Relaxed point defects in KRh6As4 (P-6m2)

Each is one defect in a periodic cell, named by the atoms that it adds and removes. Nearby atoms may have rearranged, and its site needn't be the most stable one. Unless it was free, the lattice is the bulk crystal's, which may come from another functional.

One interstitial H atom (As8HK2Rh12), relaxed in LDA with the lattice free:
23
Lattice="-3.5848 -6.2327 -0.0001 7.2183 -0.0282 -0.0001 0.0001 -0.0002 7.4243" pbc="T T T"
Rh 2.225 -1.268 1.679
As 1.606 -5.074 1.848
As -1.503 -5.048 1.837
As 0.049 -2.36 1.797
Rh 5.051 -1.301 1.807
Rh 3.664 -3.737 1.88
Rh 0.048 -5.824 3.67
Rh -1.348 -3.336 3.67
Rh 1.468 -3.328 3.67
As 3.643 -2.068 3.67
K 0.057 -0.052 3.67
As 1.606 -5.073 5.491
As -1.504 -5.048 5.502
Rh 3.664 -3.737 5.46
As 0.049 -2.36 5.543
Rh 5.052 -1.301 5.532
Rh 2.225 -1.268 5.661
K 3.56 -6.186 7.382
Rh 0.081 -5.784 7.382
Rh -1.328 -3.374 7.382
Rh 1.491 -3.41 7.382
As 3.76 -2.256 7.382
H 2.108 -0.706 7.382
